Relaxed crystal structures

SrSbO3 (P21/c), relaxed in HSE06:
{"group": "P2_1/n", "cell": {"a": 5.82, "b": 5.917, "c": 8.274, "beta": 90.2}, "sites": [["Sr", "4e", 0.99, 0.0408, 0.25], ["Sb", "2c", 0, 0.5, 0], ["Sb", "2b", 0.5, 0, 0], ["O", "4e", 0.0848, 0.4725, 0.2667], ["O", "4e", 0.6906, 0.2745, 0.0475], ["O", "4e", 0.2254, 0.1951, 0.9573]]}

Tl2SrO2 (R-3m), relaxed in HSE06:
{"group": "R-3m", "cell": {"a": 3.612, "c": 31.387}, "sites": [["Sr", "3a", 0, 0, 0], ["O", "6c", 0, 0, 0.2878], ["Tl", "6c", 0, 0, 0.4277]]}

Tl2SrO2 (R-3m), relaxed in HSE06:
{"group": "R-3m", "cell": {"a": 3.618, "c": 28.657}, "sites": [["Sr", "3a", 0, 0, 0], ["O", "6c", 0, 0, 0.3832], ["Tl", "6c", 0, 0, 0.2302]]}

Sr9O6N2 (P-31m), relaxed in HSE06:
{"group": "P-31m", "cell": {"a": 6.42, "c": 9.105}, "sites": [["Sr", "6k", 0.3681, 0, 0.1759], ["Sr", "1b", 0, 0, 0.5], ["Sr", "2d", "1/3", "2/3", 0.5], ["N", "2c", "1/3", "2/3", 0], ["O", "6k", 0.6687, 0, 0.3388]]}

Tl2Sr4O7 (Cmcm), relaxed in r2SCAN:
{"group": "Cmcm", "cell": {"a": 3.432, "b": 11.69, "c": 20.918}, "sites": [["Sr", "4a", 0, 0, 0], ["Sr", "8f", 0, 0.2645, 0.0777], ["Sr", "4c", 0, 0.7715, 0.25], ["Tl", "8f", 0, 0.5238, 0.1602], ["O", "8f", 0, 0.6404, 0.0321], ["O", "8f", 0, 0.9145, 0.1163], ["O", "8f", 0, 0.1526, 0.1777], ["O", "4c", 0, 0.4222, 0.25]]}

SrSn2O3 (Ibca), relaxed in HSE06:
{"group": "Ibca", "cell": {"a": 5.65, "b": 10.225, "c": 17.354}, "sites": [["Sr", "8d", 0.25, 0.1183, 0], ["Sn", "16f", 0.8619, 0.0974, 0.1585], ["O", "8e", 0, 0.25, 0.0871], ["O", "16f", 0.0664, 0.9593, 0.0936]]}

Cs2SrO2 (R-3m), relaxed in r2SCAN:
{"group": "R-3m", "cell": {"a": 3.845, "c": 30.522}, "sites": [["Sr", "3a", 0, 0, 0], ["O", "6c", 0, 0, 0.3798], ["Cs", "6c", 0, 0, 0.2326]]}

Rb4SrO2(O2) (Cccm), relaxed in HSE06:
{"group": "Cccm", "cell": {"a": 6.736, "b": 18.596, "c": 6.834}, "sites": [["Sr", "4a", 0, 0, 0.25], ["Rb", "8h", 0, 0.1853, 0.25], ["Rb", "8h", 0, 0.6116, 0.25], ["O", "8l", 0.1775, 0.0681, 0], ["O", "8l", 0.8159, 0.2819, 0]]}

Rb2SrO2 (R-3m), relaxed in HSE06:
{"group": "R-3m", "cell": {"a": 3.836, "c": 31.401}, "sites": [["Sr", "3a", 0, 0, 0], ["O", "6c", 0, 0, 0.3787], ["Rb", "6c", 0, 0, 0.2419]]}

Tl4Sr3O5 (P21/m), relaxed in HSE06:
{"group": "P2_1/m", "cell": {"a": 15.194, "b": 3.552, "c": 9.721, "beta": 97.76}, "sites": [["Tl", "2e", 0.7502, 0.75, 0.7309], ["Tl", "2e", 0.965, 0.25, 0.7968], ["Tl", "2e", 0.1765, 0.75, 0.8546], ["Tl", "2e", 0.3888, 0.25, 0.9164], ["Sr", "2e", 0.1053, 0.25, 0.5296], ["Sr", "2e", 0.3169, 0.75, 0.5906], ["Sr", "2e", 0.5274, 0.25, 0.664], ["O", "2e", 0.6016, 0.75, 0.5335], ["O", "2e", 0.8183, 0.25, 0.5994], ["O", "2e", 0.03, 0.75, 0.6552], ["O", "2e", 0.2388, 0.25, 0.7128], ["O", "2e", 0.4463, 0.75, 0.7731]]}

Tl4Sr5O7 (P21/m), relaxed in r2SCAN:
{"group": "P2_1/m", "cell": {"a": 15.109, "b": 3.59, "c": 12.503, "beta": 109.01}, "sites": [["Tl", "2e", 0.7166, 0.75, 0.7875], ["Tl", "2e", 0.9388, 0.25, 0.8445], ["Tl", "2e", 0.16, 0.75, 0.896], ["Tl", "2e", 0.3818, 0.25, 0.9468], ["Sr", "2e", 0.49, 0.25, 0.741], ["Sr", "2e", 0.2696, 0.75, 0.6848], ["Sr", "2e", 0.0504, 0.25, 0.6329], ["Sr", "2e", 0.8309, 0.75, 0.5801], ["Sr", "2e", 0.6099, 0.25, 0.5278], ["O", "2e", 0.4247, 0.75, 0.831], ["O", "2e", 0.2078, 0.25, 0.7824], ["O", "2e", 0.989, 0.75, 0.7318], ["O", "2e", 0.7686, 0.25, 0.6787], ["O", "2e", 0.5504, 0.75, 0.6338], ["O", "2e", 0.3347, 0.25, 0.5809], ["O", "2e", 0.11, 0.75, 0.5248]]}

Tl4Sr3O5 (C2/m), relaxed in r2SCAN:
{"group": "C2/m", "cell": {"a": 18.763, "b": 3.567, "c": 15.061, "beta": 95.9}, "sites": [["Tl", "4i", 0.8654, 0, 0.7407], ["Tl", "4i", 0.4008, 0, 0.9517], ["Tl", "4i", 0.9342, 0, 0.1642], ["Tl", "4i", 0.4657, 0, 0.3812], ["Sr", "4i", 0.2672, 0, 0.1049], ["Sr", "4i", 0.7998, 0, 0.3156], ["Sr", "4i", 0.3356, 0, 0.5261], ["O", "4i", 0.7651, 0, 0.6011], ["O", "4i", 0.2984, 0, 0.8153], ["O", "4i", 0.8299, 0, 0.0255], ["O", "4i", 0.3636, 0, 0.2359], ["O", "4i", 0.8922, 0, 0.4427]]}

Tl4Sr5O7 (C2/m), relaxed in HSE06:
{"group": "C2/m", "cell": {"a": 25.073, "b": 3.587, "c": 15.079, "beta": 106.14}, "sites": [["Tl", "4i", 0.0302, 0, 0.13], ["Tl", "4i", 0.081, 0, 0.5765], ["Tl", "4i", 0.391, 0, 0.2034], ["Tl", "4i", 0.4455, 0, 0.6446], ["Sr", "4i", 0.1328, 0, 0.0206], ["Sr", "4i", 0.1845, 0, 0.4551], ["Sr", "4i", 0.2364, 0, 0.8909], ["Sr", "4i", 0.2891, 0, 0.3275], ["Sr", "4i", 0.3412, 0, 0.7621], ["O", "4i", 0.1096, 0, 0.3025], ["O", "4i", 0.1622, 0, 0.7395], ["O", "4i", 0.2103, 0, 0.1691], ["O", "4i", 0.2626, 0, 0.609], ["O", "4i", 0.3154, 0, 0.0451], ["O", "4i", 0.3639, 0, 0.4785], ["O", "4i", 0.4121, 0, 0.9116]]}

Tl10Sr9O14 (C2/m), relaxed in r2SCAN:
{"group": "C2/m", "cell": {"a": 23.634, "b": 3.59, "c": 16.291, "beta": 101.38}, "sites": [["Sr", "2a", 0, 0, 0], ["Sr", "4i", 0.3971, 0, 0.8432], ["Sr", "4i", 0.7936, 0, 0.6879], ["Sr", "4i", 0.191, 0, 0.532], ["Sr", "4i", 0.5867, 0, 0.3765], ["Tl", "4i", 0.9842, 0, 0.2136], ["Tl", "4i", 0.3805, 0, 0.0585], ["Tl", "4i", 0.7781, 0, 0.9022], ["Tl", "4i", 0.1733, 0, 0.7443], ["Tl", "4i", 0.568, 0, 0.5801], ["O", "4i", 0.0865, 0, 0.4818], ["O", "4i", 0.6856, 0, 0.6385], ["O", "4i", 0.2892, 0, 0.7945], ["O", "4i", 0.8918, 0, 0.9501], ["O", "4i", 0.4941, 0, 0.107], ["O", "4i", 0.0945, 0, 0.2658], ["O", "4i", 0.6958, 0, 0.4201]]}

Tl10Sr12O17 (C2/m), relaxed in HSE06:
{"group": "C2/m", "cell": {"a": 25.072, "b": 3.592, "c": 19.39, "beta": 114.62}, "sites": [["Tl", "4i", 0.6967, 0, 0.6667], ["Tl", "4i", 0.2635, 0, 0.8466], ["Tl", "4i", 0.8321, 0, 0.0262], ["Tl", "4i", 0.401, 0, 0.2078], ["Tl", "4i", 0.974, 0, 0.393], ["Sr", "4i", 0.1238, 0, 0.4829], ["Sr", "4i", 0.556, 0, 0.3046], ["Sr", "4i", 0.9879, 0, 0.1263], ["Sr", "4i", 0.4202, 0, 0.9476], ["Sr", "4i", 0.8525, 0, 0.7691], ["Sr", "4i", 0.2836, 0, 0.5897], ["O", "4i", 0.5498, 0, 0.4274], ["O", "4i", 0.979, 0, 0.2517], ["O", "4i", 0.411, 0, 0.0726], ["O", "4i", 0.8427, 0, 0.8933], ["O", "4i", 0.2748, 0, 0.7142], ["O", "4i", 0.7041, 0, 0.5372], ["O", "4i", 0.1373, 0, 0.3611], ["O", "4i", 0.5686, 0, 0.179], ["O", "2a", 0, 0, 0]]}

Tl10Sr12O17 (P-3m1), relaxed in HSE06:
{"group": "P-3m1", "cell": {"a": 3.63, "c": 68.442}, "sites": [["O", "1a", 0, 0, 0], ["Sr", "2d", "1/3", "2/3", 0.0218], ["O", "2d", "1/3", "2/3", 0.9574], ["Tl", "2c", 0, 0, 0.0649], ["Tl", "2d", "1/3", "2/3", 0.1179], ["O", "2d", "1/3", "2/3", 0.8598], ["Sr", "2c", 0, 0, 0.161], ["O", "2d", "1/3", "2/3", 0.1828], ["Sr", "2d", "1/3", "2/3", 0.7954], ["O", "2c", 0, 0, 0.2264], ["Sr", "2d", "1/3", "2/3", 0.2482], ["O", "2d", "1/3", "2/3", 0.731], ["Tl", "2c", 0, 0, 0.2912], ["Tl", "2d", "1/3", "2/3", 0.344], ["O", "2d", "1/3", "2/3", 0.6338], ["Sr", "2c", 0, 0, 0.387], ["O", "2d", "1/3", "2/3", 0.4088], ["Sr", "2d", "1/3", "2/3", 0.5694], ["O", "2c", 0, 0, 0.4514], ["Tl", "2d", "1/3", "2/3", 0.4737]]}
